Relaxed point defects in Al3Li3Be2Mg2S10 (P21)

Each is one defect in a periodic cell, named by the atoms that it adds and removes. Nearby atoms may have rearranged, and its site needn't be the most stable one. Unless it was free, the lattice is the bulk crystal's, which may come from another functional.

One Mg vacancy (Al12Be8Li12Mg7S40, net moment 2 μB), relaxed in r2SCAN:
79
Lattice="7.7026 -6.1433 0.0434 7.7026 6.1433 0.0434 13.5696 0 16.2573" pbc="T T T"
S 5.67 -0.63 0.991
Li 5.8 -3.066 1.096
S 13.398 -0.632 1.126
Li 5.798 3.068 1.077
Al 9.75 -3.046 1.19
S 2.183 -0.786 1.182
Al 9.76 3.088 1.175
S 9.878 -0.787 1.292
S 11.544 -3.993 2.14
Be 3.934 0.025 2.092
Mg 7.748 0.006 2.197
Be 11.64 0.025 2.187
S 11.545 2.151 2.151
S 7.874 -3.677 2.3
Mg 15.485 0.005 2.266
S 7.878 2.469 2.291
S 11.723 -0.618 4.232
S 11.713 5.52 4.183
Be 7.78 -3.053 4.367
Mg 11.607 -3.072 4.382
S 7.689 -0.925 4.443
Be 7.787 3.085 4.371
Mg 11.603 3.066 4.391
S 15.414 -0.93 4.508
S 13.736 -3.883 5.288
Al 5.84 0.005 5.316
S 13.737 2.26 5.293
Al 13.567 0.005 5.389
S 9.5 -3.714 5.479
Li 9.689 -0.012 5.463
Li 17.407 0 5.507
S 9.499 2.416 5.492
S 13.489 -0.69 7.54
S 13.451 5.443 7.5
Li 13.608 -3.108 7.577
Li 13.595 3.027 7.578
Al 17.37 -3.066 7.699
Al 17.362 3.065 7.693
S 9.763 -0.82 7.756
S 17.48 -0.816 7.785
S 11.545 2.244 8.571
S 19.254 2.251 8.586
Li 7.698 -0.021 8.721
Al 11.658 -0.012 8.661
Al 19.354 -0.003 8.727
S 15.548 2.346 8.816
S 15.556 -3.733 8.86
Li 15.483 -0.072 8.897
S 11.83 -0.708 10.812
Li 19.266 -3.066 10.903
S 19.576 -0.681 10.859
Li 19.306 2.988 10.873
Al 15.472 -3.05 11.025
Al 15.407 3.029 10.958
S 22.934 -0.856 11.085
S 15.329 -0.81 11.225
S 13.562 2.103 11.83
S 21.31 2.134 11.88
Mg 25.104 -0.09 11.985
Be 13.53 -0.024 11.968
Be 21.192 0.023 11.978
S 17.292 -3.779 12.136
S 17.266 2.588 12.135
S 13.352 -0.619 14.032
S 21.074 -0.61 14.035
Be 17.325 -3.098 14.138
Mg 21.174 -3.068 14.093
S 17.333 -0.962 14.137
Mg 21.174 3.068 14.107
Be 17.292 3.105 14.181
S 25.099 -0.911 14.261
S 19.056 2.278 15.043
S 19.078 -3.855 15.076
Li 15.409 0.042 15.138
Al 19.165 0.023 15.063
Al 26.891 0.029 15.223
S 23.239 -3.689 15.278
Li 23.13 -0.002 15.262
S 23.257 2.435 15.266
